Relaxed structures from a DFT study of an O vacancy near the interface of SiO2 on the polar faces of 4H-SiC

They can include metastable forms and reference structures, such as a clean host or a free molecule. Learned potentials proposed many of the starting structures, and made any amorphous part.

A periodic cell (C182H16O125Si240, charge +1, net moment 1 μB), relaxed in HSE06:
563
Lattice="10.6704 11.089 0 -11.524 11.089 0 -0.8096 0.6209 25.9901" pbc="T T T"
C 4.058 4.631 0.512
C 3.629 15.721 0.514
C 3.165 7.624 0.638
C 2.739 18.714 0.639
C 0.968 5.3 0.735
C -4.946 6.862 0.714
C 6.152 6.862 0.715
C -2.828 9.033 0.709
C 8.271 9.031 0.715
C -3.563 12.135 0.745
C 7.535 12.135 0.746
C -6.588 12.72 0.657
C 4.507 12.721 0.661
C 0.54 16.389 0.736
C 1.886 2.38 0.776
C -1.084 3.052 0.805
C -1.915 6.068 0.818
C 0.18 8.29 0.817
C -5.793 9.816 0.793
C 5.303 9.817 0.794
C -8.781 10.561 0.774
C 2.315 10.561 0.773
C -0.675 11.204 0.776
C 10.423 11.203 0.782
C 1.458 13.47 0.775
C -1.512 14.139 0.802
C -4.493 14.979 0.793
C 6.603 14.979 0.791
C -2.342 17.156 0.819
C -0.246 19.379 0.819
Si 2.75 5.851 1.18
Si -7.897 13.985 1.243
Si 3.199 13.985 1.245
Si 2.322 16.94 1.181
Si -6.224 8.086 1.342
Si 4.873 8.086 1.342
Si -4.065 10.327 1.284
Si 7.032 10.327 1.284
Si -5.79 16.217 1.303
Si 5.306 16.217 1.302
Si 0.606 3.579 1.399
Si -2.362 4.32 1.402
Si -0.228 6.585 1.447
Si -3.247 7.322 1.356
Si 1.892 8.819 1.354
Si -1.119 9.501 1.385
Si -7.064 11.043 1.373
Si 4.032 11.043 1.373
Si -10.066 11.751 1.395
Si 1.03 11.751 1.393
Si -4.929 13.264 1.363
Si 6.168 13.264 1.363
Si 0.178 14.668 1.398
Si -2.788 15.408 1.402
Si -0.655 17.673 1.448
Si -3.673 18.41 1.359
Si 1.466 19.908 1.356
Si -1.545 20.589 1.389
Si -1.893 12.454 1.51
Si 9.204 12.454 1.512
C 2.75 5.842 3.132
C 2.323 16.932 3.133
C -3.223 7.32 3.24
C -6.221 8.073 3.226
C 4.876 8.072 3.225
C 1.904 8.805 3.241
C -4.064 10.313 3.202
C 7.033 10.313 3.201
C -4.931 13.24 3.249
C 6.167 13.24 3.248
C -7.903 13.986 3.171
C 3.193 13.987 3.171
C -5.798 16.2 3.204
C 5.299 16.201 3.203
C -3.649 18.408 3.242
C 1.478 19.894 3.243
C 0.619 3.608 3.276
C -2.363 4.357 3.273
C -0.222 6.572 3.299
C -1.1 9.522 3.267
C -7.062 11.036 3.252
C 4.034 11.036 3.251
C -10.056 11.757 3.274
C 1.04 11.757 3.271
C -1.923 12.477 3.344
C 9.175 12.477 3.346
C 0.191 14.698 3.275
C -2.789 15.446 3.274
C -0.649 17.66 3.301
C -1.525 20.61 3.27
Si 2.342 4.125 3.827
Si 4.447 6.341 3.828
Si -4.507 8.572 3.84
Si 6.59 8.572 3.84
Si -6.215 14.476 3.849
Si 4.882 14.476 3.849
Si 1.914 15.215 3.827
Si 4.02 17.43 3.828
Si 0.21 1.895 3.93
Si -0.653 4.844 3.898
Si -3.661 5.595 3.858
Si 1.497 7.071 3.856
Si -1.517 7.804 3.892
Si -7.491 9.307 3.872
Si 3.606 9.307 3.87
Si 0.617 10.026 3.885
Si -2.373 10.75 3.905
Si 8.725 10.75 3.906
Si -5.354 11.518 3.869
Si 5.743 11.518 3.868
Si -8.339 12.268 3.864
Si 2.757 12.268 3.862
Si -0.217 12.984 3.928
Si -3.227 13.722 3.897
Si 7.87 13.722 3.897
Si -1.08 15.933 3.899
Si -4.088 16.684 3.859
Si 1.07 18.161 3.858
Si -1.944 18.893 3.895
Si 0.191 21.115 3.888
C 2.345 4.125 5.739
C 4.454 6.343 5.733
C -4.508 8.567 5.741
C 6.59 8.566 5.739
C 4.886 14.471 5.749
C 1.917 15.215 5.738
C 4.027 17.434 5.733
C 0.202 1.897 5.803
C -0.654 4.849 5.776
C -3.656 5.597 5.751
C 1.495 7.073 5.751
C -1.513 7.808 5.775
C -7.489 9.305 5.768
C 3.607 9.304 5.764
C 0.621 10.029 5.779
C -2.374 10.754 5.786
C 8.724 10.755 5.786
C -5.354 11.506 5.762
C 5.743 11.506 5.759
C -8.339 12.262 5.768
C 2.757 12.262 5.764
C -0.226 12.986 5.802
C -3.228 13.721 5.778
C 7.87 13.721 5.777
C -6.211 14.47 5.751
C -1.081 15.939 5.777
C -4.082 16.685 5.752
C 1.068 18.163 5.754
C -1.94 18.897 5.777
C 0.195 21.119 5.783
Si 0.642 3.629 6.383
Si -2.369 4.361 6.374
Si 2.764 5.844 6.384
Si -0.215 6.578 6.371
Si -3.232 7.328 6.363
Si -6.212 8.067 6.373
Si 4.885 8.067 6.371
Si 1.908 8.798 6.39
Si -1.086 9.531 6.4
Si -4.082 10.277 6.398
Si 7.015 10.278 6.398
Si -7.06 11.027 6.394
Si 4.037 11.027 6.391
Si -10.041 11.757 6.408
Si 1.056 11.757 6.404
Si -1.945 12.484 6.388
Si 9.152 12.484 6.388
Si -4.938 13.227 6.38
Si 6.159 13.227 6.379
Si -7.91 13.982 6.39
Si 3.187 13.982 6.388
Si 0.215 14.718 6.382
Si -2.797 15.451 6.375
Si -5.794 16.201 6.362
Si 5.303 16.201 6.361
Si 2.337 16.933 6.384
Si -0.642 17.668 6.373
Si -3.66 18.418 6.364
Si 1.482 19.888 6.393
Si -1.513 20.621 6.402
C -0.21 6.583 8.247
C -3.234 7.335 8.241
C -5.795 16.202 8.248
C 5.301 16.203 8.245
C -0.636 17.673 8.249
C -3.661 18.424 8.24
C 0.648 3.629 8.261
C -2.364 4.359 8.253
C 2.762 5.843 8.282
C -6.209 8.066 8.271
C 4.889 8.066 8.267
C -9.186 8.8 8.287
C 1.909 8.798 8.28
C -1.085 9.537 8.287
C -4.082 10.282 8.295
C 7.016 10.281 8.289
C -7.059 11.023 8.296
C 4.037 11.023 8.288
C -10.04 11.76 8.301
C 1.055 11.76 8.294
C -1.946 12.481 8.262
C 9.153 12.481 8.261
C -4.941 13.216 8.268
C 6.156 13.216 8.261
C -7.907 13.975 8.292
C 3.189 13.976 8.287
C 0.22 14.719 8.26
C -2.792 15.448 8.256
C 2.335 16.932 8.283
C -1.51 20.626 8.287
Si -1.054 3.107 8.848
Si -1.932 6.116 8.823
Si -1.48 14.196 8.848
Si -4.53 14.949 8.837
Si 6.567 14.947 8.835
Si -2.359 17.207 8.825
Si 1.055 5.347 8.909
Si -4.931 6.831 8.888
Si -7.906 7.566 8.918
Si 3.191 7.568 8.914
Si 0.201 8.302 8.9
Si -2.798 9.046 8.902
Si -5.787 9.784 8.922
Si 5.311 9.786 8.921
Si -8.761 10.525 8.921
Si 2.335 10.524 8.914
Si -11.759 11.268 8.91
Si -0.66 11.268 8.907
Si -3.646 12.009 8.915
Si 7.45 12.008 8.916
Si -6.639 12.743 8.941
Si 4.459 12.742 8.939
Si -9.612 13.492 8.927
Si 1.487 13.491 8.923
Si -7.488 15.7 8.918
Si 3.61 15.698 8.917
Si 0.629 16.437 8.91
Si -5.358 17.923 8.888
Si -0.226 19.392 8.902
Si -3.225 20.137 8.903
C -1.041 3.094 10.709
C -1.932 6.122 10.671
C -1.468 14.183 10.709
C -4.538 14.938 10.694
C 6.559 14.937 10.685
C -2.359 17.211 10.673
C 1.055 5.343 10.818
C -4.929 6.831 10.787
C -7.9 7.568 10.825
C 3.196 7.569 10.819
C 0.197 8.296 10.79
C -2.798 9.046 10.804
C -5.784 9.785 10.838
C 5.313 9.786 10.824
C -8.761 10.527 10.82
C 2.331 10.526 10.802
C -11.76 11.276 10.802
C -0.665 11.276 10.799
C -3.642 12.013 10.836
C 7.455 12.013 10.826
C -9.612 13.5 10.834
C 1.485 13.5 10.828
C -7.482 15.699 10.826
C 3.615 15.698 10.823
C 0.628 16.433 10.818
C -5.355 17.92 10.786
C -0.228 19.386 10.793
C -3.225 20.136 10.798
C -6.639 12.741 10.885
C 4.457 12.74 10.867
Si -2.363 4.354 11.089
Si -2.785 15.446 11.091
Si -5.323 5.091 11.387
Si 2.765 5.847 11.449
Si -0.254 6.562 11.392
Si -3.212 7.295 11.385
Si -9.197 8.796 11.421
Si 1.901 8.802 11.415
Si -1.076 9.544 11.392
Si -4.072 10.279 11.427
Si 7.023 10.282 11.438
Si -10.05 11.769 11.411
Si 1.051 11.766 11.405
Si -4.913 13.256 11.441
Si 6.182 13.254 11.449
Si -5.752 16.187 11.389
Si -0.681 17.652 11.393
Si -3.639 18.391 11.386
Si -1.508 20.633 11.394
Si -1.508 1.427 11.453
Si 0.604 3.624 11.455
Si -6.194 8.054 11.466
Si 4.904 8.064 11.46
Si -7.066 11.001 11.478
Si 4.026 11 11.478
Si -1.927 12.518 11.452
Si -7.925 13.997 11.504
Si 3.178 13.99 11.497
Si 0.182 14.711 11.452
Si 2.34 16.93 11.451
C -2.356 4.337 12.812
C -2.783 15.427 12.816
C -5.277 5.08 13.267
C -0.282 6.531 13.291
C -3.191 7.266 13.28
C -9.214 8.796 13.296
C 1.882 8.798 13.288
C -1.076 9.558 13.261
C -4.066 10.274 13.349
C 7.023 10.281 13.326
C -10.041 11.768 13.27
C 1.054 11.768 13.262
C -5.703 16.171 13.271
C -0.71 17.622 13.292
C -3.62 18.359 13.28
C -1.503 20.648 13.263
C -1.511 1.453 13.429
C 0.565 3.627 13.407
C 2.785 5.862 13.352
C -6.175 8.051 13.412
C 4.922 8.058 13.4
C 4.024 10.981 13.4
C -1.935 12.544 13.431
C -4.895 13.276 13.43
C 6.198 13.267 13.381
C 0.139 14.716 13.402
C 2.359 16.946 13.356
C -7.068 10.981 13.467
C -7.941 14.016 13.469
C 3.158 14.01 13.459
Si -0.903 4.793 13.841
Si -3.457 5.43 13.79
Si -1.494 7.811 13.837
Si -1.321 15.887 13.838
Si -3.88 16.531 13.79
Si -1.926 18.905 13.843
Si -2.739 2.881 13.871
Si -6.543 6.288 13.921
Si 4.553 6.306 13.913
Si 1.423 7.076 13.889
Si -10.479 10.046 13.884
Si 0.626 10.048 13.88
Si -2.343 10.78 13.93
Si 8.731 10.775 13.928
Si -5.334 11.522 13.868
Si -3.143 13.98 13.886
Si 0.994 18.156 13.891
Si 0.224 1.877 13.993
Si 2.239 4.207 14.04
Si -4.429 8.503 13.965
Si 6.666 8.529 13.957
Si -7.545 9.19 14.05
Si 3.559 9.22 14.029
Si 5.746 11.519 13.965
Si 2.739 12.236 13.96
Si -8.374 12.253 13.977
Si -0.191 12.965 13.989
Si -6.187 14.523 13.974
Si 4.924 14.501 13.959
Si 1.822 15.28 14.035
C -2.375 4.407 15.13
C -2.791 15.505 15.133
H 1.261 7.146 15.335
H 0.83 18.231 15.337
O -6.314 6.159 15.55
O 4.784 6.17 15.541
O -1.545 7.944 15.467
O -10.422 10.214 15.528
O 0.666 10.216 15.524
O -1.982 19.033 15.473
O -4.091 8.558 15.591
O 6.995 8.56 15.586
O 3.327 8.949 15.645
O -2.367 10.519 15.557
O 8.74 10.511 15.556
O 5.639 11.53 15.58
O -8.567 12.117 15.606
O 2.526 12.115 15.589
O 0.003 12.749 15.649
O -6.022 14.724 15.606
O 5.081 14.718 15.588
O 1.555 15.556 15.649
O 0.433 1.66 15.652
O 1.982 4.495 15.654
O -7.774 8.928 15.666
Si -2.589 9.002 16.117
Si -3.035 20.091 16.122
H -2.392 4.447 16.215
Si -10.002 11.632 16.223
Si 1.104 11.632 16.217
H -2.803 15.549 16.218
Si -6.356 16.024 16.52
Si 4.746 15.998 16.517
H -1.116 12.866 17.049
H -0.708 1.785 17.087
Si 2.381 5.156 17.087
O 2.433 6.767 17.075
Si -8.071 8.214 17.112
Si 3.075 8.259 17.106
Si 5.792 11.838 17.144
Si -5.35 11.872 17.111
Si 1.952 16.197 17.09
O 1.972 17.813 17.08
O -4.079 12.83 17.226
O 7.023 12.862 17.322
O -7.663 15.677 17.4
O 3.438 15.653 17.398
O -5.132 10.357 17.592
O -5.27 16.398 17.647
O -4.845 5.279 17.652
O -2.313 8.961 17.681
O -6.666 12.572 17.705
O 4.46 12.554 17.739
O -2.776 20.035 17.689
O -6.623 8.141 17.815
O 4.531 8.188 17.787
O -9.874 11.486 17.82
O 1.211 11.495 17.818
O -1.081 1.564 17.948
O 6.061 10.407 17.865
O -1.528 12.634 17.892
O -9.067 9.073 18.049
O 2.082 9.109 18.057
O 1.48 4.622 18.316
Si -2.931 13.236 18.337
O 1.062 15.646 18.319
Si 8.173 13.25 18.388
O -2.404 3.784 18.514
Si -5.542 9.064 18.542
O -2.862 14.853 18.469
Si 5.569 9.071 18.64
O -2.161 6.482 18.698
O -2.6 17.558 18.676
Si -2.704 7.993 18.911
O -4.319 8.107 18.946
Si -9.639 10.304 18.931
Si 1.471 10.322 18.937
Si -3.142 19.07 18.926
O -4.752 19.162 19.043
Si -7.016 13.348 19.118
Si 4.124 13.301 19.141
Si -5.239 5.037 19.247
O -8.571 13.723 19.232
Si -5.659 16.15 19.24
O 2.562 13.684 19.272
O -6.057 14.591 19.364
O 5.048 14.572 19.415
Si -2.422 5.079 19.485
Si -2.846 16.152 19.451
Si 1.851 3.739 19.637
O 0.06 10.008 19.648
Si 1.449 14.778 19.648
O -3.384 12.514 19.713
H -6.706 17.037 19.733
H 4.377 17.021 19.715
O -0.368 21.115 19.666
O 7.743 12.547 19.779
O -6.151 9.681 19.879
O 4.846 9.55 19.986
O -3.898 5.252 20.125
O -8.572 10.626 20.128
O -4.311 16.308 20.12
O 0.505 3.027 20.172
O 2.501 10.663 20.16
O 0.097 14.063 20.179
O -2.076 8.596 20.252
O 4.533 12.245 20.28
O -6.608 12.296 20.254
O -2.468 19.658 20.254
Si -7.032 10.792 20.628
O -1.733 15.923 20.586
O -1.339 4.855 20.654
Si 4.05 10.763 20.671
Si -1.02 9.683 20.805
Si -1.444 20.766 20.821
O 2.422 4.664 20.864
O 1.99 15.731 20.869
Si -2.878 12.245 21.232
Si -0.531 3.602 21.292
O -1.869 10.979 21.273
O 9.226 10.959 21.308
Si 8.239 12.246 21.28
Si -0.954 14.672 21.262
O -1.556 2.45 21.733
O -2.025 13.55 21.678
O 1.05 6.698 21.766
O 0.624 17.775 21.766
O -0.261 9.008 22.065
O -0.67 20.093 22.072
Si 1.649 5.246 22.175
O -6.571 10.675 22.171
O 4.515 10.678 22.219
O -4.2 12.026 22.157
O 6.915 12.025 22.205
Si 1.213 16.318 22.173
O 0.408 4.217 22.48
O -0.039 15.294 22.465
Si 0.19 7.636 22.766
Si -0.231 18.715 22.768
Si -5.48 11.522 23.042
Si 5.62 11.525 23.067
O -1.125 6.789 23.226
O -1.55 17.872 23.225
O 2.535 5.483 23.507
O 2.091 16.555 23.511
O -6.318 12.641 23.821
O 4.792 12.653 23.843
O 1.144 7.927 24.045
O 0.724 19.005 24.048
O -2.266 4.461 24.13
O -2.697 15.551 24.129
O -7.391 14.786 24.242
O 3.704 14.788 24.248
O -1.343 2.033 24.34
O -6.038 6 24.321
O -7.164 8.196 24.287
O -4.426 8.246 24.305
O 3.931 8.187 24.287
O -4.928 10.649 24.267
O 6.165 10.651 24.298
O -1.779 13.12 24.325
O -6.452 17.086 24.325
O -4.851 19.337 24.307
O -8.722 10.121 24.351
O 2.378 10.121 24.353
O -2.388 10.379 24.355
O -11.101 11.252 24.355
O -0.002 11.257 24.351
O -8.901 12.676 24.387
O 2.199 12.677 24.387
O -2.815 21.468 24.362
Si -1.507 5.876 24.496
Si -1.935 16.964 24.497
Si -7.843 16.259 24.616
Si 3.244 16.258 24.616
Si -5.787 7.517 24.838
Si 5.313 7.517 24.838
Si -8.66 8.567 24.78
Si 2.436 8.567 24.779
Si -3.786 9.676 24.843
Si -7.443 13.289 24.759
Si 3.654 13.292 24.766
Si 7.312 9.676 24.851
Si -9.602 11.327 24.923
Si 1.497 11.327 24.922
Si -1.469 11.633 24.903
Si 9.629 11.631 24.911
Si -2.302 3.122 25.073
Si -2.731 14.21 25.069
O -0.099 5.668 25.314
O -0.528 16.754 25.315
O -2.543 6.765 25.376
O -4.083 13.232 25.359
O 7.019 13.233 25.362
O -2.969 17.853 25.377
H 0.993 3.009 25.672
H -0.648 8.864 25.713
H -6.632 10.449 25.69
H 4.465 10.449 25.692
H 0.567 14.099 25.671
H -5.272 15.586 25.689
H 5.824 15.586 25.687
H -1.075 19.955 25.715
